Relaxed structures from a DFT study of EtOH adsorbed on bare bixbyite In2O3(111)

They can include metastable forms and reference structures, such as a clean host or a free molecule. Learned potentials proposed many of the starting structures, and made any amorphous part.

A slab (C2H6In48O73), relaxed in r2SCAN+rVV10 with the first 40 atoms held:
129
Lattice="14.3236 0 0 -7.1618 12.4046 0 0 0 29" pbc="T T F"
O -0.072 6.263 5
O 1.769 9.211 5
O -1.705 9.331 5
O 3.417 6.011 5.369
O -3.668 6.436 5.37
O 0.243 12.359 5.369
O 10.505 0.03 5.508
O 8.788 2.981 5.468
O 1.933 3.287 5.507
O 5.347 3.3 5.468
O 7.343 6.12 5.468
O 9.039 9.083 5.508
In -0.003 8.268 5.784
In 6.966 1.944 5.857
In 9.152 5.06 5.857
In 5.36 5.396 5.857
In -1.804 5.543 5.966
In 3.259 8.071 5.965
In -1.462 11.191 5.966
In 10.611 2.016 6.104
In 3.6 2.203 6.105
In 1.517 5.307 6.093
In 7.268 8.181 6.105
In -3.327 8.433 6.094
In 1.802 11.065 6.093
In 0.326 2.225 6.333
In -5.4 11.005 6.333
In 5.066 11.575 6.333
O 1.904 0.682 6.372
O 12.775 1.308 6.37
O 6.798 10.41 6.373
O 5.116 0.781 6.595
O 11.085 4.04 6.595
O 5.277 7.579 6.595
O -0.346 4.232 6.854
O 3.665 9.989 6.854
O -3.326 10.585 6.854
O 1.596 7.308 7.069
O -1.633 7.364 7.07
O 0.03 10.133 7.069
O 7.22 2.195 7.958
O 5.449 5.048 7.956
O 8.805 5.146 7.957
O 10.519 1.81 8.234
O 3.471 2.389 8.231
O 7.488 8.202 8.235
O 1.928 4.867 8.37
O -3.914 8.294 8.361
O 1.977 11.637 8.375
O 0.307 1.99 8.466
O -5.599 11.143 8.466
O 5.288 11.673 8.473
In 2.045 0.829 8.818
In 5.351 1.292 8.751
In 12.583 1.355 8.831
In 10.53 3.983 8.755
In 5.6 7.126 8.752
In 6.862 10.216 8.854
In -0.005 4.135 8.974
In 7.157 4.13 8.97
In -3.584 10.335 8.969
In 3.582 10.333 8.978
In 1.735 6.909 9.118
In -2.052 7.445 9.12
In 0.3 10.449 9.123
In 8.718 1.137 9.193
In 3.79 4.283 9.189
In 8.971 6.971 9.18
O -0.313 6.281 9.482
O 1.876 8.994 9.487
O -1.574 9.533 9.497
O -1.934 3.394 9.582
O 5.189 9.03 9.591
O -3.251 12.384 9.568
O 6.829 0.063 9.713
O 10.857 5.875 9.708
O 3.799 6.459 9.711
O 5.511 3.114 9.986
O 8.865 3.211 9.986
O 7.086 6.06 9.979
O 1.624 0.909 10.868
O 12.728 0.953 10.881
O 7.161 10.521 10.912
O 0.337 4.038 11.095
O -3.858 10.111 11.072
O 3.499 10.678 11.102
O 3.232 4.229 11.346
O 9.188 7.458 11.31
O 9.044 0.681 11.354
In -0.336 6.044 11.615
O 1.541 6.96 11.587
O -1.918 7.58 11.574
In 2.088 9.1 11.621
In -1.804 9.661 11.643
O 0.346 10.253 11.595
In 7.052 0.073 11.842
In 10.716 6.069 11.842
In 3.704 6.252 11.841
In -3.832 12.261 11.817
In -1.524 2.96 11.855
In 5.373 9.596 11.866
In 11.066 0.189 11.983
In 1.796 2.73 11.978
In 8.665 9.434 12.02
In 8.958 2.862 12.086
In 5.168 3.207 12.086
In 7.348 6.314 12.074
In -7.156 12.402 12.161
O -1.942 4.98 12.447
O 3.816 8.236 12.445
O -1.894 11.596 12.442
O 6.973 2.138 12.48
O 8.966 4.957 12.48
O 5.526 5.284 12.483
O 3.661 1.841 12.577
O 10.903 2.249 12.583
O 6.925 8.297 12.61
O 0.067 2.006 12.948
O -5.435 11.393 12.976
O 5.4 11.456 12.954
O -4.264 9.323 13.93
H -4.582 10.269 13.985
H 9.532 6.677 14.286
H -3.087 7.094 14.629
C -4.118 7.182 14.987
C -4.499 8.629 15.168
H 8.771 8.726 15.447
H 10.137 6.64 15.931
H -3.888 9.097 15.945

A slab (C2H6In48O73), relaxed in r2SCAN+rVV10 with the first 40 atoms held:
129
Lattice="14.3236 0 0 -7.1618 12.4046 0 0 0 29" pbc="T T F"
O -0.072 6.263 5
O 1.769 9.211 5
O -1.705 9.331 5
O 3.417 6.011 5.369
O -3.668 6.436 5.37
O 0.243 12.359 5.369
O 10.505 0.03 5.508
O 8.788 2.981 5.468
O 1.933 3.287 5.507
O 5.347 3.3 5.468
O 7.343 6.12 5.468
O 9.039 9.083 5.508
In -0.003 8.268 5.784
In 6.966 1.944 5.857
In 9.152 5.06 5.857
In 5.36 5.396 5.857
In -1.804 5.543 5.966
In 3.259 8.071 5.965
In -1.462 11.191 5.966
In 10.611 2.016 6.104
In 3.6 2.203 6.105
In 1.517 5.307 6.093
In 7.268 8.181 6.105
In -3.327 8.433 6.094
In 1.802 11.065 6.093
In 0.326 2.225 6.333
In -5.4 11.005 6.333
In 5.066 11.575 6.333
O 1.904 0.682 6.372
O 12.775 1.308 6.37
O 6.798 10.41 6.373
O 5.116 0.781 6.595
O 11.085 4.04 6.595
O 5.277 7.579 6.595
O -0.346 4.232 6.854
O 3.665 9.989 6.854
O -3.326 10.585 6.854
O 1.596 7.308 7.069
O -1.633 7.364 7.07
O 0.03 10.133 7.069
O 7.222 2.195 7.956
O 5.459 5.053 7.958
O 8.808 5.155 7.958
O 10.513 1.812 8.231
O 3.471 2.384 8.235
O 7.492 8.205 8.235
O 1.932 4.868 8.361
O -3.909 8.299 8.375
O 1.977 11.64 8.37
O 0.305 1.984 8.466
O -5.596 11.148 8.473
O 5.279 11.677 8.466
In 5.347 1.288 8.752
In 12.578 1.357 8.819
In 10.524 3.989 8.751
In 5.604 7.128 8.755
In 6.853 10.22 8.83
In 2.04 0.835 8.855
In -0.002 4.133 8.969
In 7.163 4.134 8.97
In -3.583 10.341 8.979
In 3.578 10.333 8.974
In 1.735 6.906 9.119
In -2.042 7.44 9.124
In 0.306 10.453 9.118
In 8.715 1.141 9.189
In 3.796 4.284 9.18
In 8.975 6.982 9.193
O -0.311 6.275 9.498
O 1.874 8.993 9.481
O -1.57 9.532 9.487
O -1.943 3.397 9.568
O 5.184 9.033 9.582
O -3.258 12.384 9.592
O 6.826 0.061 9.711
O 10.85 5.883 9.713
O 3.802 6.465 9.708
O 5.527 3.107 9.979
O 8.866 3.216 9.986
O 7.105 6.072 9.986
O 1.627 0.941 10.912
O 12.72 0.953 10.869
O 7.129 10.547 10.88
O 0.33 4.008 11.07
O -3.84 10.096 11.102
O 3.491 10.679 11.095
O 9.04 0.685 11.346
O 3.266 4.229 11.31
O 9.207 7.492 11.354
In -0.307 6.011 11.643
O 1.552 6.954 11.576
O -1.895 7.578 11.596
In 2.091 9.092 11.614
In -1.768 9.663 11.622
O 0.359 10.259 11.587
In 7.052 0.082 11.841
In -1.545 2.955 11.817
In 10.729 6.071 11.842
In 3.704 6.246 11.842
In 5.355 9.606 11.854
In -3.84 12.261 11.867
In 11.057 0.191 11.978
In 1.816 2.787 12.02
In 8.622 9.49 11.983
In 8.957 2.873 12.086
In 5.176 3.207 12.074
In 7.361 6.327 12.086
In 14.318 0.007 12.162
O -1.939 4.967 12.442
O 3.815 8.234 12.447
O -1.884 11.592 12.445
O 6.979 2.144 12.483
O 8.98 4.971 12.48
O 5.542 5.287 12.481
O 3.67 1.85 12.611
O 10.894 2.25 12.577
O 6.919 8.318 12.583
O 5.386 11.46 12.948
O 0.009 2.003 12.977
O -5.465 11.353 12.954
O 1.208 4.065 13.922
H 0.552 3.315 13.984
H 3.752 4.968 14.284
H 2.516 6.223 14.596
C 2.967 5.3 14.972
C 1.918 4.233 15.162
H 2.373 3.282 15.455
H 1.2 4.528 15.932
H 3.46 5.534 15.916

A slab (C2H6In48O73), relaxed in r2SCAN+rVV10 with the first 40 atoms held:
129
Lattice="14.3236 0 0 -7.1618 12.4046 0 0 0 29" pbc="T T F"
O -0.072 6.263 5
O 1.769 9.211 5
O -1.705 9.331 5
O 3.417 6.011 5.369
O -3.668 6.436 5.37
O 0.243 12.359 5.369
O 10.505 0.03 5.508
O 8.788 2.981 5.468
O 1.933 3.287 5.507
O 5.347 3.3 5.468
O 7.343 6.12 5.468
O 9.039 9.083 5.508
In -0.003 8.268 5.784
In 6.966 1.944 5.857
In 9.152 5.06 5.857
In 5.36 5.396 5.857
In -1.804 5.543 5.966
In 3.259 8.071 5.965
In -1.462 11.191 5.966
In 10.611 2.016 6.104
In 3.6 2.203 6.105
In 1.517 5.307 6.093
In 7.268 8.181 6.105
In -3.327 8.433 6.094
In 1.802 11.065 6.093
In 0.326 2.225 6.333
In -5.4 11.005 6.333
In 5.066 11.575 6.333
O 1.904 0.682 6.372
O 12.775 1.308 6.37
O 6.798 10.41 6.373
O 5.116 0.781 6.595
O 11.085 4.04 6.595
O 5.277 7.579 6.595
O -0.346 4.232 6.854
O 3.665 9.989 6.854
O -3.326 10.585 6.854
O 1.596 7.308 7.069
O -1.633 7.364 7.07
O 0.03 10.133 7.069
O 7.22 2.195 7.959
O 5.448 5.048 7.956
O 8.804 5.145 7.957
O 10.518 1.811 8.234
O 3.472 2.388 8.232
O 7.488 8.201 8.235
O 1.928 4.867 8.37
O -3.915 8.296 8.364
O 1.977 11.64 8.374
O 0.308 1.989 8.466
O -5.598 11.142 8.467
O 5.287 11.675 8.472
In 2.046 0.828 8.821
In 5.35 1.29 8.753
In 12.583 1.356 8.83
In 10.53 3.983 8.754
In 5.601 7.125 8.753
In 6.861 10.216 8.85
In -0.004 4.135 8.974
In 7.156 4.129 8.97
In -3.586 10.335 8.974
In 3.581 10.335 8.976
In 1.735 6.909 9.118
In -2.052 7.445 9.119
In 0.302 10.452 9.121
In 8.718 1.14 9.195
In 3.789 4.282 9.191
In 8.97 6.97 9.179
O -0.314 6.281 9.479
O 1.875 8.994 9.484
O -1.573 9.536 9.49
O -1.934 3.395 9.581
O 5.186 9.031 9.587
O -3.252 12.381 9.574
O 6.83 0.065 9.715
O 10.856 5.875 9.704
O 3.799 6.458 9.712
O 5.511 3.112 9.988
O 8.865 3.214 9.99
O 7.088 6.058 9.98
O 1.626 0.91 10.87
O 12.726 0.954 10.88
O 7.157 10.526 10.906
O 0.338 4.039 11.094
O -3.852 10.104 11.088
O 3.496 10.68 11.099
O 3.232 4.23 11.347
O 9.188 7.457 11.31
O 9.043 0.685 11.356
In -0.336 6.044 11.613
O 1.54 6.96 11.582
O -1.918 7.583 11.567
In 2.087 9.099 11.619
In -1.789 9.665 11.631
O 0.35 10.257 11.589
In 7.052 0.08 11.843
In 10.715 6.069 11.835
In 3.706 6.253 11.841
In -3.835 12.257 11.831
In -1.524 2.961 11.853
In 5.366 9.598 11.857
In 11.064 0.19 11.984
In 1.796 2.73 11.979
In 8.656 9.435 12.013
In 8.96 2.868 12.09
In 5.167 3.208 12.087
In 7.35 6.312 12.077
In 0.003 0 12.159
O -1.944 4.981 12.44
O 3.811 8.237 12.446
O -1.89 11.595 12.444
O 6.975 2.143 12.482
O 8.972 4.964 12.492
O 5.526 5.283 12.485
O 3.661 1.841 12.582
O 10.903 2.251 12.584
O 6.906 8.294 12.586
O 0.065 2.009 12.948
O -5.445 11.399 12.976
O 5.397 11.455 12.953
O -4.569 9.217 14.049
H -4.778 10.191 14.089
H 9.297 7.476 14.993
C 9.098 8.54 15.145
H 8.018 8.696 15.067
H -3.608 8.851 16.534
C -4.684 9.018 16.47
H -4.878 10.084 16.602
H 9.156 8.484 17.289

A slab (C2H6In48O73), relaxed in r2SCAN+rVV10 with the first 40 atoms held:
129
Lattice="14.3236 0 0 -7.1618 12.4046 0 0 0 29" pbc="T T F"
O -0.072 6.263 5
O 1.769 9.211 5
O -1.705 9.331 5
O 3.417 6.011 5.369
O -3.668 6.436 5.37
O 0.243 12.359 5.369
O 10.505 0.03 5.508
O 8.788 2.981 5.468
O 1.933 3.287 5.507
O 5.347 3.3 5.468
O 7.343 6.12 5.468
O 9.039 9.083 5.508
In -0.003 8.268 5.784
In 6.966 1.944 5.857
In 9.152 5.06 5.857
In 5.36 5.396 5.857
In -1.804 5.543 5.966
In 3.259 8.071 5.965
In -1.462 11.191 5.966
In 10.611 2.016 6.104
In 3.6 2.203 6.105
In 1.517 5.307 6.093
In 7.268 8.181 6.105
In -3.327 8.433 6.094
In 1.802 11.065 6.093
In 0.326 2.225 6.333
In -5.4 11.005 6.333
In 5.066 11.575 6.333
O 1.904 0.682 6.372
O 12.775 1.308 6.37
O 6.798 10.41 6.373
O 5.116 0.781 6.595
O 11.085 4.04 6.595
O 5.277 7.579 6.595
O -0.346 4.232 6.854
O 3.665 9.989 6.854
O -3.326 10.585 6.854
O 1.596 7.308 7.069
O -1.633 7.364 7.07
O 0.03 10.133 7.069
O 7.214 2.201 7.957
O 5.45 5.051 7.958
O 8.807 5.157 7.955
O 10.518 1.814 8.234
O 3.466 2.386 8.234
O 7.493 8.199 8.231
O 1.925 4.869 8.375
O -3.913 8.297 8.37
O 1.975 11.644 8.361
O 0.3 1.984 8.472
O -5.595 11.139 8.466
O 5.285 11.678 8.466
In 2.041 0.825 8.83
In 5.344 1.29 8.755
In 10.53 3.987 8.752
In 5.602 7.12 8.751
In 6.854 10.215 8.818
In 12.575 1.35 8.855
In -0.007 4.131 8.978
In 7.157 4.137 8.969
In -3.581 10.337 8.974
In 3.578 10.337 8.97
In 1.735 6.916 9.122
In -2.048 7.444 9.119
In 0.309 10.455 9.119
In 8.711 1.146 9.18
In 3.785 4.282 9.193
In 8.973 6.977 9.189
O -0.313 6.279 9.487
O 1.878 8.998 9.496
O -1.568 9.532 9.481
O -1.939 3.392 9.592
O 5.186 9.024 9.569
O -3.258 12.379 9.582
O 6.819 0.061 9.707
O 10.853 5.881 9.711
O 3.799 6.455 9.713
O 5.508 3.118 9.986
O 8.865 3.234 9.979
O 7.1 6.071 9.986
O 1.621 0.902 10.88
O 12.69 0.939 10.913
O 7.134 10.539 10.868
O 0.334 4.031 11.101
O -3.835 10.089 11.095
O 3.52 10.686 11.073
O 9.024 0.715 11.31
O 9.206 7.487 11.346
O 3.228 4.228 11.354
In -0.328 6.042 11.621
O 1.542 6.974 11.595
O -1.907 7.586 11.586
In 2.104 9.131 11.641
In -1.762 9.67 11.615
O 0.36 10.272 11.575
In 7.058 0.086 11.842
In 10.722 6.067 11.84
In 3.697 6.257 11.842
In 5.37 9.59 11.818
In -1.541 2.95 11.867
In -3.838 12.241 11.854
In 10.997 0.181 12.02
In 1.79 2.723 11.983
In 8.625 9.481 11.978
In 8.953 2.88 12.073
In 5.159 3.212 12.086
In 7.353 6.321 12.086
In 7.155 12.396 12.161
O -1.94 4.978 12.445
O 3.825 8.242 12.442
O -1.88 11.593 12.447
O 6.969 2.158 12.48
O 8.972 4.973 12.483
O 5.525 5.292 12.479
O 3.656 1.834 12.583
O 10.882 2.256 12.61
O 6.923 8.31 12.577
O -5.46 11.339 12.948
O 0.057 1.996 12.954
O 5.422 11.411 12.976
O 3.051 11.461 13.942
H 4.028 11.257 13.995
H 8.169 0.823 14.282
H 0.543 11.547 14.673
C 8.29 0.007 15.002
C 2.58 12.04 15.172
H 10.346 0.514 15.418
H 7.865 0.356 15.944
H 2.7 11.3 15.968
